Relaxed structures from a DFT study of O on Se's site in free-standing monolayer SnSe (puckered)

They can include metastable forms and reference structures, such as a clean host or a free molecule. Learned potentials proposed many of the starting structures, and made any amorphous part.

A slab (OSe49Sn50, charge +1, net moment 1 μB), relaxed in r2SCAN+rVV10:
100
Lattice="20.8404 0 0 0 22.4615 0 0 0 19" pbc="T T F"
Sn 20.714 18.056 7.886
Sn 0.011 0.081 7.981
Sn 16.685 13.476 8.049
Sn 20.804 13.508 7.999
Sn 4.069 13.592 8.03
Sn 4.081 18.076 7.986
Sn 16.644 18.057 8.042
Se 2.361 20.332 8.02
Sn 4.286 22.378 7.961
Sn 8.374 0.041 8.13
Sn 12.473 0.085 8.13
Sn 16.607 0.188 8.112
Sn 0.062 4.403 8.095
Sn 16.751 8.884 8.124
Sn 0.025 8.99 8.105
Sn 4.142 9.034 8.098
Sn 12.581 13.375 8.081
Sn 8.225 13.639 8.101
Sn 8.434 17.895 8.055
Sn 12.542 18.025 8.098
Se 2.162 2.588 8.207
Sn 4.18 4.515 8.157
Sn 8.297 4.567 8.161
Sn 12.4 4.646 8.186
Sn 16.582 4.609 8.225
Sn 8.21 9.098 8.158
Sn 12.372 9.126 8.174
Se 18.687 16.145 8.21
Se 1.972 16.241 8.191
Se 6.273 2.649 8.308
Se 2.116 7.135 8.328
Se 10.642 11.37 8.346
Se 14.668 11.559 8.344
Se 18.767 11.607 8.262
Se 2.049 11.655 8.288
Se 6.163 11.77 8.325
Se 6.488 15.886 8.268
Se 10.54 16.091 8.31
Se 14.624 16.155 8.296
Se 6.367 20.563 8.265
Se 10.445 20.623 8.319
Se 14.576 20.711 8.34
Se 18.681 20.793 8.315
Se 10.38 2.705 8.4
Se 14.464 2.784 8.414
Se 14.852 6.841 8.424
Se 18.843 7.078 8.376
Se 6.2 7.154 8.416
Se 10.294 7.261 8.416
Se 19.104 2.323 8.475
O 0.717 22.418 9.962
Se 20.733 18.515 10.537
Se 4.185 0.32 10.639
Sn 1.796 20.624 10.64
Sn 1.723 1.682 10.737
Se 16.711 13.886 10.728
Se 20.799 13.938 10.666
Se 4.038 14.031 10.697
Se 4.323 18.174 10.666
Se 8.407 18.312 10.728
Se 16.674 18.463 10.734
Se 8.315 0.388 10.801
Se 12.451 0.424 10.806
Se 16.556 0.547 10.795
Se 4.14 4.819 10.83
Se 0.123 4.855 10.769
Se 8.27 4.905 10.837
Se 12.731 9.153 10.849
Se 16.775 9.348 10.788
Se 0.022 9.388 10.776
Se 4.13 9.462 10.763
Se 8.211 9.536 10.821
Se 8.554 13.687 10.776
Se 12.607 13.836 10.752
Se 12.541 18.392 10.775
Se 16.97 4.586 10.904
Se 12.379 5.037 10.86
Sn 18.792 11.273 10.94
Sn 18.74 15.814 10.881
Sn 1.972 15.899 10.874
Sn 6.089 15.94 10.934
Sn 6.286 20.137 10.94
Sn 6.183 2.254 10.981
Sn 2.117 6.751 11.008
Sn 14.681 11.166 11.014
Sn 2.048 11.313 10.964
Sn 6.138 11.398 11.002
Sn 10.273 11.414 11.015
Sn 10.507 15.676 10.977
Sn 14.623 15.742 10.957
Sn 10.426 20.235 10.993
Sn 14.558 20.315 11.008
Sn 18.68 20.331 10.956
Sn 10.345 2.281 11.07
Sn 14.456 2.361 11.083
Sn 18.635 2.38 11.114
Sn 6.157 6.731 11.09
Sn 18.887 6.653 11.051
Sn 10.275 6.86 11.09
Sn 14.442 6.907 11.085

A slab (OSe49Sn50), relaxed in HSE06:
100
Lattice="20.9809 0 0 0 22.5508 0 0 0 19" pbc="T T F"
Sn 0 4.583 7.944
Sn 0.001 0.16 8.004
Sn 4.174 22.54 8.039
Sn 16.807 22.542 8.042
Sn 8.386 0.024 8.117
Sn 12.595 0.025 8.118
Se 2.106 2.712 8.12
Se 18.874 2.712 8.121
Sn 8.389 4.526 8.124
Sn 12.592 4.526 8.125
Sn 4.218 4.563 8.075
Sn 16.762 4.564 8.077
Sn 0 9.084 8.116
Sn 4.215 9.07 8.14
Sn 16.766 9.071 8.141
Sn 0 18.032 8.114
Sn 8.399 9.043 8.18
Sn 12.583 9.043 8.181
Sn 0 13.56 8.162
Sn 4.215 13.564 8.173
Sn 8.402 13.581 8.205
Sn 12.58 13.582 8.206
Sn 16.766 13.565 8.174
Sn 4.174 18.085 8.169
Sn 8.387 18.098 8.184
Sn 12.594 18.098 8.184
Sn 16.807 18.086 8.17
Se 10.491 2.65 8.301
Se 6.282 2.655 8.267
Se 14.699 2.655 8.269
Se 2.107 7.21 8.272
Se 6.301 7.178 8.342
Se 14.681 7.177 8.344
Se 18.873 7.21 8.273
Se 2.11 11.694 8.347
Se 18.871 11.694 8.347
Se 2.109 16.17 8.35
Se 6.286 20.687 8.299
Se 10.491 20.706 8.33
Se 14.696 20.688 8.3
Se 2.024 20.754 8.346
Se 18.958 20.755 8.346
Se 10.491 7.159 8.354
Se 6.321 11.691 8.379
Se 10.491 11.711 8.397
Se 14.66 11.692 8.38
Se 6.266 16.236 8.391
Se 10.491 16.22 8.392
Se 14.715 16.236 8.392
Se 18.872 16.17 8.35
O 0 0.875 9.993
Se 0.001 4.891 10.628
Se 4.112 0.4 10.68
Se 16.87 0.4 10.683
Sn 1.712 2.027 10.698
Sn 19.266 2.03 10.699
Se 4.161 4.874 10.746
Se 16.821 4.873 10.749
Se 8.362 0.418 10.775
Se 12.619 0.418 10.776
Se 8.376 4.876 10.793
Se 12.605 4.876 10.794
Se 0 9.424 10.787
Se 4.197 9.411 10.812
Se 8.401 9.409 10.847
Se 12.581 9.409 10.848
Se 16.784 9.412 10.813
Se 0 13.927 10.83
Se 4.206 13.933 10.839
Se 16.776 13.934 10.84
Se 0 18.392 10.773
Se 4.135 18.519 10.839
Se 8.37 18.506 10.841
Se 12.611 18.506 10.841
Se 16.846 18.519 10.84
Sn 6.203 2.274 10.929
Sn 14.777 2.274 10.931
Sn 2.085 6.756 10.924
Sn 18.897 6.756 10.925
Se 8.389 13.976 10.871
Se 12.592 13.976 10.872
Sn 10.49 2.275 10.966
Sn 6.256 6.735 11
Sn 10.49 6.741 11.011
Sn 14.724 6.735 11.002
Sn 2.099 11.287 11.008
Sn 6.294 11.28 11.038
Sn 14.687 11.281 11.038
Sn 18.882 11.287 11.008
Sn 2.093 15.802 11.018
Sn 18.889 15.802 11.019
Sn 2.061 20.311 10.994
Sn 18.92 20.31 10.993
Sn 6.266 20.407 10.976
Sn 10.49 20.367 11.005
Sn 14.714 20.407 10.977
Sn 10.491 11.276 11.056
Sn 6.291 15.819 11.051
Sn 14.69 15.819 11.052
Sn 10.491 15.862 11.053

A slab (OSe49Sn50, charge -1, net moment 1 μB), relaxed in r2SCAN+rVV10:
100
Lattice="20.8404 0 0 0 22.4615 0 0 0 19" pbc="T T F"
Sn 20.811 17.952 7.906
Sn 16.699 0.087 8.045
Sn -0.002 13.5 8.046
Sn 4.191 17.977 7.967
Sn 8.365 17.96 8.013
Sn 16.674 18.015 8.033
Se 2.207 20.419 7.954
Sn 0.145 22.345 7.968
Sn 4.221 22.421 7.968
Sn 8.35 0.023 8.05
Sn 12.512 0.067 8.065
Sn 0.016 4.49 8.068
Sn 12.486 4.554 8.137
Sn 16.673 4.571 8.124
Sn 4.155 9.001 8.149
Sn 16.65 9.036 8.109
Sn 20.838 9.027 8.126
Sn 4.176 13.519 8.062
Sn 8.322 13.53 8.106
Sn 12.473 13.48 8.087
Sn 16.644 13.482 8.065
Sn 12.524 17.998 8.051
Sn 8.277 4.524 8.16
Sn 8.279 8.98 8.158
Sn 12.46 9.024 8.156
Se 2.066 16.12 8.208
Se 6.327 16.053 8.246
Se 18.706 16.088 8.228
Se 6.31 20.574 8.208
Se 18.751 20.646 8.224
Se 14.59 2.703 8.347
Se 18.773 2.674 8.333
Sn 4.036 4.415 8.261
Se 2.089 11.645 8.332
Se 18.746 11.632 8.325
Se 10.479 16.105 8.293
Se 14.609 16.14 8.31
Se 10.447 20.643 8.279
Se 14.61 20.676 8.288
Se 6.2 2.645 8.358
Se 10.405 2.681 8.356
Se 6.201 7.098 8.428
Se 10.376 7.135 8.408
Se 14.58 7.148 8.373
Se 2.079 7.161 8.413
Se 18.743 7.186 8.379
Se 10.424 11.599 8.356
Se 14.562 11.606 8.355
Se 6.249 11.652 8.359
Se 1.934 2.564 8.547
O 0.549 22.231 10.014
Se 20.794 18.383 10.541
Se 4.142 0.221 10.626
Se 4.166 18.333 10.6
Se 8.326 0.371 10.717
Se 12.517 0.415 10.73
Se 16.74 0.449 10.711
Se 20.798 4.943 10.739
Se 12.508 13.899 10.742
Se 16.667 13.893 10.72
Se 20.835 13.926 10.693
Se 4.148 13.962 10.708
Se 8.356 18.356 10.657
Se 12.54 18.408 10.705
Se 16.71 18.439 10.7
Sn 1.864 20.524 10.654
Se 8.293 4.854 10.828
Se 12.49 4.906 10.805
Se 16.702 4.892 10.8
Se 4.157 9.43 10.804
Se 8.302 9.416 10.81
Se 12.49 9.379 10.817
Se 16.662 9.427 10.77
Se 20.837 9.44 10.781
Se 8.348 13.914 10.757
Se 4.109 4.849 10.899
Sn 18.756 15.79 10.902
Sn 2.077 15.85 10.891
Sn 6.212 15.877 10.923
Sn 10.395 20.224 10.941
Sn 6.122 20.259 10.893
Sn 14.602 20.301 10.948
Sn 18.779 20.273 10.872
Sn 1.144 1.563 10.96
Sn 6.125 2.118 10.992
Sn 10.388 2.249 11.006
Sn 14.627 2.263 11
Sn 18.836 2.396 10.976
Sn 14.584 6.773 11.029
Sn 18.753 6.804 11.04
Sn 2.078 11.311 11.001
Sn 6.239 11.305 11.025
Sn 10.392 11.277 11.02
Sn 14.562 11.271 11.021
Sn 18.743 11.303 10.996
Sn 10.394 15.789 10.968
Sn 14.576 15.751 10.97
Sn 6.183 6.699 11.094
Sn 10.373 6.735 11.066
Sn 2.066 6.755 11.071

A slab (OSe49Sn50, charge -1, net moment 1 μB), relaxed in r2SCAN+rVV10:
100
Lattice="20.8404 0 0 0 22.4615 0 0 0 19" pbc="T T F"
Sn 0.005 0.191 7.95
Sn 0.005 4.56 7.895
Sn 4.175 -0.001 7.992
Sn 16.677 -0.001 7.991
Sn 8.349 0.048 8.107
Sn 12.502 0.048 8.107
Se 2.111 2.71 8.12
Se 18.739 2.711 8.121
Sn 8.342 4.54 8.111
Sn 12.508 4.54 8.111
Sn 4.223 4.563 8.053
Sn 16.628 4.563 8.053
Sn 4.206 9.049 8.126
Sn 16.646 9.049 8.126
Sn 0.006 9.055 8.088
Sn 0.005 13.512 8.149
Sn 0.005 17.957 8.068
Sn 8.384 9.049 8.185
Sn 12.466 9.049 8.185
Sn 4.22 13.523 8.16
Sn 16.632 13.522 8.159
Sn 8.343 13.57 8.224
Sn 12.507 13.569 8.224
Sn 4.15 18.044 8.168
Sn 8.349 18.045 8.181
Sn 12.502 18.045 8.181
Sn 16.7 18.043 8.168
Se 6.251 2.635 8.287
Se 10.425 2.641 8.325
Se 14.6 2.636 8.287
Se 2.103 7.188 8.286
Se 18.749 7.188 8.286
Se 6.258 20.604 8.327
Se 14.593 20.605 8.327
Se 2 20.697 8.312
Se 18.851 20.696 8.312
Se 10.425 7.112 8.394
Se 6.281 7.164 8.372
Se 14.569 7.165 8.371
Se 6.296 11.643 8.422
Se 14.555 11.643 8.422
Se 2.109 11.655 8.366
Se 10.425 11.679 8.445
Se 18.742 11.655 8.366
Se 2.105 16.112 8.367
Se 18.745 16.112 8.367
Se 6.222 16.18 8.425
Se 10.426 16.153 8.444
Se 14.629 16.179 8.425
Se 10.426 20.608 8.364
O 0.004 0.871 9.955
Se 4.084 0.389 10.635
Se 16.766 0.389 10.634
Se 0.005 4.864 10.574
Sn 1.713 2.019 10.694
Sn 19.137 2.019 10.695
Se 4.129 4.842 10.724
Se 16.722 4.842 10.724
Se 0.005 18.317 10.727
Se 8.307 0.426 10.762
Se 12.545 0.426 10.762
Se 8.318 4.859 10.78
Se 12.533 4.86 10.78
Se 0.006 9.374 10.759
Se 4.166 9.376 10.795
Se 16.685 9.377 10.794
Se 0.005 13.876 10.811
Se 4.173 13.872 10.825
Se 16.678 13.871 10.825
Se 8.312 18.439 10.837
Se 12.539 18.439 10.837
Se 4.06 18.49 10.829
Se 16.791 18.489 10.828
Sn 6.147 2.276 10.948
Sn 14.706 2.277 10.947
Sn 2.059 6.737 10.934
Sn 18.792 6.738 10.934
Se 8.355 9.384 10.852
Se 12.496 9.384 10.852
Se 8.315 13.954 10.885
Se 12.535 13.954 10.885
Sn 10.426 2.271 10.987
Sn 6.204 6.714 11.022
Sn 14.647 6.716 11.022
Sn 2.076 11.269 11.024
Sn 18.775 11.269 11.024
Sn 2.082 15.777 11.035
Sn 18.768 15.778 11.034
Sn 1.967 20.326 10.961
Sn 6.204 20.335 11.003
Sn 10.426 20.293 11.039
Sn 14.647 20.335 11.002
Sn 18.883 20.325 10.962
Sn 10.426 6.713 11.051
Sn 6.239 11.247 11.079
Sn 14.612 11.247 11.079
Sn 10.426 11.252 11.101
Sn 6.205 15.796 11.085
Sn 10.425 15.811 11.105
Sn 14.646 15.796 11.085

A slab (OSe49Sn50, charge -2), relaxed in r2SCAN+rVV10:
100
Lattice="20.8404 0 0 0 22.4615 0 0 0 19" pbc="T T F"
Sn 4.183 18.024 7.845
Sn 8.367 17.963 7.845
Sn 20.828 17.989 7.807
Sn 16.706 0.07 7.943
Sn 16.654 9.038 7.949
Sn 0.008 13.508 7.907
Sn 4.167 13.521 7.919
Sn 8.286 13.546 7.926
Sn 12.453 13.503 7.89
Sn 16.651 13.471 7.882
Sn 12.531 17.973 7.871
Sn 16.688 18.038 7.889
Se 2.216 20.471 7.904
Sn 4.239 22.415 7.897
Sn 8.367 0.016 7.951
Sn 12.525 0.081 7.958
Sn 12.515 4.54 8.029
Sn 16.689 4.569 7.996
Sn 8.248 8.949 8.015
Sn 0.005 8.976 8.019
Sn 12.42 9.048 7.959
Sn 0.128 22.384 8.002
Sn 0.032 4.338 8.084
Sn 8.258 4.526 8.092
Sn 4.118 8.954 8.065
Se 14.572 11.602 8.142
Se 2.072 16.14 8.071
Se 6.309 16.089 8.079
Se 10.492 16.062 8.085
Se 14.625 16.133 8.122
Se 18.723 16.114 8.07
Se 6.349 20.541 8.069
Se 10.466 20.65 8.142
Se 18.74 20.614 8.087
Se 14.595 20.661 8.132
Se 10.407 2.691 8.245
Se 14.532 7.213 8.189
Se 6.222 11.642 8.206
Se 10.385 11.64 8.155
Se 18.766 11.634 8.163
Se 2.088 11.652 8.2
Se 6.192 2.632 8.335
Se 14.609 2.688 8.261
Sn 3.93 4.272 8.318
Se 6.172 7.066 8.329
Se 10.354 7.118 8.269
Se 18.751 7.171 8.272
Se 18.717 2.67 8.378
Se 2.066 7.107 8.376
Se 1.864 2.433 8.849
O 0.41 22.047 10.034
Se 20.802 18.362 10.448
Se 4.257 0.113 10.548
Se 12.515 13.884 10.54
Se 16.669 13.89 10.531
Se 4.186 18.324 10.48
Se 8.415 18.293 10.483
Se 12.552 18.362 10.521
Se 8.383 0.35 10.621
Se 16.719 0.345 10.608
Se 12.54 0.416 10.623
Se 16.61 5.002 10.641
Se 12.45 9.444 10.61
Se 16.65 9.45 10.602
Se 8.327 13.934 10.57
Se 20.832 13.94 10.55
Se 4.152 13.977 10.558
Se 16.712 18.425 10.556
Sn 1.85 20.525 10.634
Se 12.494 4.927 10.683
Se 20.735 4.923 10.723
Se 4.146 9.438 10.707
Se 8.295 9.438 10.651
Se 20.833 9.456 10.661
Sn 18.748 15.803 10.74
Sn 2.076 15.864 10.748
Sn 18.797 20.294 10.735
Se 8.301 4.87 10.752
Sn 10.368 11.332 10.822
Sn 14.539 11.311 10.811
Sn 18.733 11.313 10.833
Sn 14.571 15.743 10.779
Sn 10.374 15.813 10.766
Sn 6.2 15.916 10.76
Sn 10.425 20.166 10.794
Sn 6.112 20.293 10.765
Sn 14.629 20.292 10.792
Sn 14.702 2.227 10.91
Sn 10.434 2.255 10.89
Se 4.116 4.862 10.913
Sn 10.389 6.75 10.93
Sn 18.705 6.816 10.938
Sn 14.56 6.856 10.857
Sn 2.068 11.323 10.869
Sn 6.231 11.318 10.87
Sn 6.177 2.047 10.952
Sn 2.024 6.72 11.037
Sn 6.185 6.715 11
Sn 18.801 2.403 11.053
Sn 0.801 1.357 11.193

A slab (OSe49Sn50, charge -2), relaxed in r2SCAN+rVV10:
100
Lattice="20.8404 0 0 0 22.4615 0 0 0 19" pbc="T T F"
Sn 4.183 18.024 7.842
Sn 8.366 17.959 7.835
Sn 20.831 17.984 7.795
Sn 8.365 0.016 7.95
Sn 16.705 0.075 7.938
Sn 0.009 13.502 7.902
Sn 4.167 13.513 7.915
Sn 8.285 13.538 7.92
Sn 12.454 13.495 7.881
Sn 16.651 13.464 7.872
Sn 12.531 17.968 7.856
Sn 16.687 18.034 7.871
Se 2.216 20.479 7.886
Sn 4.242 22.42 7.897
Sn 12.526 0.083 7.951
Sn 12.513 4.541 8.034
Sn 16.696 4.564 8.01
Sn 8.244 8.941 8.021
Sn 0.004 8.97 8.027
Sn 12.422 9.041 7.959
Sn 16.657 9.031 7.953
Sn 0.127 22.385 7.97
Sn 0.039 4.329 8.106
Sn 8.256 4.527 8.1
Sn 4.115 8.949 8.073
Se 14.57 11.595 8.136
Se 2.075 16.134 8.06
Se 6.304 16.09 8.074
Se 10.49 16.058 8.069
Se 14.623 16.127 8.106
Se 18.725 16.11 8.053
Se 6.349 20.54 8.065
Se 18.738 20.613 8.056
Se 10.465 20.651 8.132
Se 14.596 20.664 8.121
Se 10.405 2.692 8.249
Se 14.534 7.208 8.195
Se 2.089 11.646 8.2
Se 6.222 11.634 8.205
Se 10.382 11.634 8.151
Se 18.766 11.628 8.159
Se 6.19 2.635 8.347
Se 14.609 2.689 8.263
Sn 3.924 4.264 8.335
Se 6.168 7.059 8.339
Se 10.354 7.114 8.275
Se 18.752 7.165 8.287
Se 18.724 2.664 8.401
Se 2.064 7.103 8.391
Se 1.86 2.42 8.878
O 0.378 22.038 10.006
Se 20.8 18.354 10.436
Se 12.513 13.884 10.53
Se 16.668 13.889 10.519
Se 20.831 13.941 10.543
Se 4.176 18.332 10.477
Se 8.42 18.285 10.471
Se 12.555 18.359 10.504
Se 16.717 18.425 10.536
Se 4.261 0.103 10.55
Se 8.386 0.344 10.62
Se 16.72 0.34 10.605
Se 12.539 0.41 10.617
Se 12.451 9.445 10.61
Se 16.649 9.452 10.604
Se 8.326 13.937 10.562
Se 4.155 13.976 10.553
Sn 1.839 20.529 10.613
Se 12.494 4.925 10.688
Se 20.735 4.922 10.743
Se 16.607 5 10.654
Se 4.146 9.44 10.713
Se 8.294 9.436 10.655
Se 20.831 9.458 10.668
Sn 18.747 15.806 10.725
Sn 2.078 15.863 10.737
Sn 18.806 20.297 10.705
Se 8.302 4.868 10.761
Sn 10.369 11.331 10.818
Sn 14.541 11.314 10.806
Sn 18.731 11.316 10.831
Sn 14.571 15.742 10.764
Sn 10.375 15.816 10.752
Sn 6.203 15.914 10.754
Sn 10.429 20.162 10.782
Sn 6.11 20.292 10.761
Sn 14.634 20.288 10.78
Sn 10.436 2.249 10.892
Sn 14.701 2.219 10.91
Se 4.114 4.86 10.928
Sn 10.389 6.748 10.936
Sn 14.559 6.854 10.863
Sn 2.067 11.325 10.87
Sn 6.232 11.318 10.871
Sn 6.178 2.037 10.96
Sn 6.187 6.712 11.01
Sn 18.704 6.814 10.954
Sn 18.803 2.399 11.077
Sn 2.023 6.72 11.052
Sn 0.788 1.316 11.205

A slab (OSe49Sn50, charge -2), relaxed in r2SCAN+rVV10:
100
Lattice="20.8404 0 0 0 22.4615 0 0 0 19" pbc="T T F"
Sn 0.004 4.585 7.773
Sn 4.216 4.574 7.918
Sn 16.63 4.573 7.919
Sn 0.003 9.095 7.925
Sn 4.203 9.068 7.927
Sn 16.643 9.068 7.928
Sn 0.001 0.156 7.96
Se 2.112 2.747 8.022
Se 18.733 2.747 8.02
Sn 8.336 4.502 7.969
Sn 12.513 4.501 7.971
Sn 8.371 9.074 7.955
Sn 12.476 9.074 7.954
Sn 8.338 13.545 7.973
Sn 12.508 13.545 7.973
Sn 0.003 13.588 8.032
Sn 4.185 13.577 8.005
Sn 16.662 13.577 8.005
Sn 8.344 18.028 8.05
Sn 12.503 18.028 8.05
Sn 8.292 0.023 8.074
Sn 12.557 0.023 8.075
Se 2.089 7.219 8.121
Se 18.757 7.219 8.12
Se 10.423 11.605 8.137
Sn 4.16 18.028 8.141
Sn 16.687 18.027 8.142
Sn 4.088 22.401 8.055
Sn 16.761 22.401 8.057
Se 6.236 2.646 8.209
Se 10.424 2.629 8.233
Se 14.611 2.644 8.211
Se 6.259 7.179 8.175
Se 10.424 7.163 8.171
Se 14.587 7.181 8.177
Se 2.095 11.694 8.203
Se 6.246 11.672 8.185
Se 14.601 11.673 8.185
Se 18.752 11.695 8.203
Se 6.283 16.13 8.212
Se 14.564 16.13 8.212
Sn 0.003 18.066 8.185
Se 2.074 16.142 8.328
Se 18.774 16.141 8.327
Se 10.424 16.166 8.263
Se 6.215 20.598 8.334
Se 14.634 20.599 8.336
Se 10.423 20.652 8.289
Se 1.931 20.706 8.56
Se 18.916 20.703 8.565
O 0.001 1.029 9.893
Se 0.002 4.956 10.445
Sn 1.718 2.134 10.621
Sn 19.126 2.144 10.62
Se 4.139 4.915 10.58
Se 8.335 4.93 10.613
Se 12.513 4.93 10.615
Se 16.705 4.918 10.582
Se 0.003 9.438 10.591
Se 4.172 9.415 10.588
Se 8.342 9.424 10.605
Se 12.504 9.425 10.605
Se 16.675 9.416 10.589
Se 8.352 13.845 10.614
Se 12.493 13.844 10.615
Se 8.304 0.448 10.713
Se 12.543 0.446 10.715
Se 4.071 0.464 10.66
Se 16.779 0.463 10.663
Se 0.004 13.867 10.697
Se 4.199 13.897 10.664
Se 16.648 13.897 10.665
Se 8.346 18.399 10.714
Se 12.503 18.401 10.715
Sn 2.086 6.801 10.773
Sn 6.235 6.789 10.832
Sn 10.423 6.801 10.833
Sn 14.611 6.791 10.834
Sn 18.76 6.802 10.772
Sn 6.27 11.295 10.849
Sn 14.575 11.296 10.849
Sn 10.423 11.373 10.818
Se 4.238 18.209 10.782
Se 16.61 18.207 10.783
Sn 6.137 2.303 10.879
Sn 10.424 2.28 10.904
Sn 14.711 2.299 10.882
Sn 2.094 11.3 10.854
Sn 18.753 11.3 10.854
Sn 10.424 15.667 10.913
Sn 6.166 15.908 10.902
Sn 14.683 15.911 10.902
Se 0.006 18.168 10.871
Sn 10.424 20.278 10.947
Sn 2.093 15.769 10.987
Sn 18.752 15.769 10.987
Sn 6.167 20.172 10.995
Sn 14.683 20.173 10.997
Sn 1.533 20.496 11.223
Sn 19.333 20.508 11.227

A slab (OSe49Sn50, charge -2, net moment 2 μB), relaxed in r2SCAN+rVV10:
100
Lattice="20.8404 0 0 0 22.4615 0 0 0 19" pbc="T T F"
Sn 20.802 17.979 7.916
Sn 8.324 0.036 8.045
Sn 4.183 17.993 7.97
Sn 8.344 17.959 7.997
Sn 12.527 17.994 8.038
Sn 16.694 18.032 8.021
Se 2.207 20.404 7.951
Sn 0.157 22.354 7.977
Sn 4.2 22.45 7.986
Sn 12.509 0.067 8.053
Sn 16.717 0.114 8.061
Sn 0.035 4.515 8.089
Sn 12.484 4.56 8.138
Sn 16.688 4.576 8.129
Sn 16.681 9.037 8.113
Sn 20.834 9.046 8.143
Sn 0.01 13.524 8.054
Sn 4.14 13.536 8.064
Sn 8.308 13.529 8.098
Sn 12.481 13.467 8.07
Sn 16.656 13.484 8.063
Sn 8.252 4.53 8.164
Sn 4.14 9.025 8.161
Sn 8.241 8.982 8.154
Sn 12.462 9.017 8.152
Se 6.32 16.034 8.214
Se 2.056 16.112 8.187
Se 18.705 16.078 8.203
Se 6.299 20.568 8.179
Se 10.432 20.648 8.241
Se 18.751 20.64 8.214
Se 6.18 2.641 8.344
Se 10.398 2.688 8.332
Se 14.582 2.701 8.322
Se 18.787 2.663 8.323
Sn 4.01 4.445 8.278
Se 14.592 7.144 8.349
Se 2.078 11.619 8.323
Se 6.231 11.65 8.332
Se 10.424 11.589 8.321
Se 14.57 11.59 8.326
Se 18.752 11.621 8.305
Se 10.479 16.101 8.251
Se 14.614 16.143 8.276
Se 14.616 20.687 8.257
Se 6.182 7.08 8.42
Se 10.359 7.139 8.376
Se 2.074 7.152 8.408
Se 18.752 7.152 8.372
Se 1.94 2.54 8.539
O 0.559 22.212 10.021
Se 4.154 0.208 10.647
Se 4.183 18.327 10.602
Se 8.366 18.329 10.64
Se 20.779 18.383 10.55
Se 8.334 0.366 10.711
Se 12.504 0.39 10.718
Se 16.718 0.454 10.725
Se 8.36 13.906 10.745
Se 12.506 13.869 10.724
Se 16.648 13.887 10.713
Se 20.827 13.931 10.699
Se 4.142 13.961 10.708
Se 12.535 18.395 10.689
Se 16.696 18.436 10.688
Sn 1.868 20.503 10.651
Se 8.298 4.844 10.83
Se 12.482 4.898 10.804
Se 16.69 4.864 10.801
Se 20.8 4.932 10.759
Se 4.161 9.435 10.814
Se 8.302 9.406 10.803
Se 12.484 9.36 10.81
Se 16.654 9.411 10.772
Se 20.823 9.44 10.796
Se 4.11 4.852 10.917
Sn 10.404 15.818 10.924
Sn 14.544 15.77 10.933
Sn 18.728 15.796 10.876
Sn 2.07 15.853 10.868
Sn 6.226 15.882 10.891
Sn 10.395 20.244 10.899
Sn 6.15 20.268 10.862
Sn 14.585 20.328 10.914
Sn 18.751 20.283 10.862
Sn 1.157 1.551 10.955
Sn 6.142 2.125 10.976
Sn 10.401 2.277 10.979
Sn 14.584 2.287 10.975
Sn 18.845 2.378 10.959
Sn 10.37 6.769 11.033
Sn 14.58 6.786 11.003
Sn 18.73 6.79 11.031
Sn 2.072 11.308 10.993
Sn 6.255 11.32 10.995
Sn 10.397 11.3 10.985
Sn 14.542 11.288 10.993
Sn 18.716 11.308 10.973
Sn 6.202 6.706 11.084
Sn 2.066 6.754 11.063

A slab (OSe49Sn50, charge -2), relaxed in HSE06:
100
Lattice="20.9809 0 0 0 22.5508 0 0 0 19" pbc="T T F"
Sn 0 4.587 7.789
Sn 4.244 4.568 7.938
Sn 16.738 4.568 7.942
Sn 0 9.109 7.945
Sn 4.231 9.079 7.95
Sn 0 0.142 7.994
Se 2.127 2.744 7.985
Se 18.855 2.744 7.987
Sn 8.389 4.49 8.004
Sn 12.592 4.49 8.006
Sn 8.425 9.08 7.975
Sn 12.558 9.08 7.977
Sn 16.751 9.079 7.953
Sn 4.211 13.611 8.043
Sn 8.395 13.561 8.007
Sn 12.588 13.561 8.009
Sn 16.77 13.611 8.048
Se 2.101 7.225 8.067
Se 6.3 7.18 8.129
Se 10.491 7.166 8.134
Se 14.682 7.179 8.131
Se 18.88 7.224 8.069
Se 10.492 11.616 8.094
Se 6.283 11.691 8.141
Se 14.699 11.691 8.144
Sn 0 13.622 8.068
Sn 8.401 18.073 8.1
Sn 12.581 18.072 8.103
Sn 4.108 22.469 8.104
Sn 8.342 22.548 8.122
Sn 12.64 22.547 8.124
Sn 16.873 22.468 8.109
Se 6.278 2.634 8.183
Se 10.491 2.606 8.211
Se 14.704 2.633 8.186
Se 2.108 11.72 8.159
Se 18.873 11.72 8.161
Se 6.328 16.171 8.194
Se 10.491 16.199 8.239
Se 14.654 16.171 8.198
Sn 4.197 18.07 8.199
Sn 16.785 18.071 8.204
Se 2.09 16.178 8.299
Se 18.892 16.178 8.303
Sn 0 18.107 8.251
Se 6.249 20.651 8.32
Se 10.491 20.712 8.275
Se 14.733 20.651 8.325
Se 1.936 20.764 8.542
Se 19.044 20.763 8.545
O 0.001 1.043 9.915
Se 0.001 4.959 10.46
Sn 1.731 2.16 10.589
Sn 19.251 2.161 10.59
Se 4.17 4.928 10.597
Se 8.389 4.931 10.645
Se 12.591 4.931 10.646
Se 16.812 4.927 10.6
Se 0.001 9.449 10.61
Se 4.194 9.42 10.61
Se 8.39 9.429 10.624
Se 12.592 9.427 10.626
Se 16.788 9.42 10.612
Se 8.42 13.837 10.649
Se 4.089 0.454 10.702
Se 16.892 0.456 10.707
Sn 2.103 6.816 10.72
Sn 18.88 6.815 10.722
Se 12.561 13.837 10.651
Se 0 13.885 10.734
Se 4.229 13.919 10.703
Se 16.753 13.919 10.707
Se 8.356 0.426 10.759
Se 12.625 0.427 10.761
Sn 6.28 6.806 10.788
Sn 10.49 6.809 10.796
Sn 14.701 6.805 10.79
Sn 2.104 11.32 10.808
Sn 6.313 11.308 10.803
Sn 14.669 11.307 10.806
Sn 18.878 11.32 10.81
Sn 10.491 11.393 10.777
Se 4.299 18.218 10.841
Se 16.684 18.219 10.845
Se 8.406 18.447 10.764
Se 12.575 18.446 10.767
Sn 6.169 2.288 10.853
Sn 10.49 2.265 10.881
Sn 14.811 2.289 10.856
Sn 10.49 15.674 10.886
Sn 6.206 15.942 10.884
Sn 14.777 15.944 10.888
Se 0.002 18.184 10.932
Sn 10.49 20.339 10.931
Sn 2.11 15.797 10.956
Sn 18.872 15.798 10.959
Sn 6.217 20.217 10.981
Sn 14.764 20.217 10.986
Sn 1.513 20.536 11.208
Sn 19.467 20.538 11.211
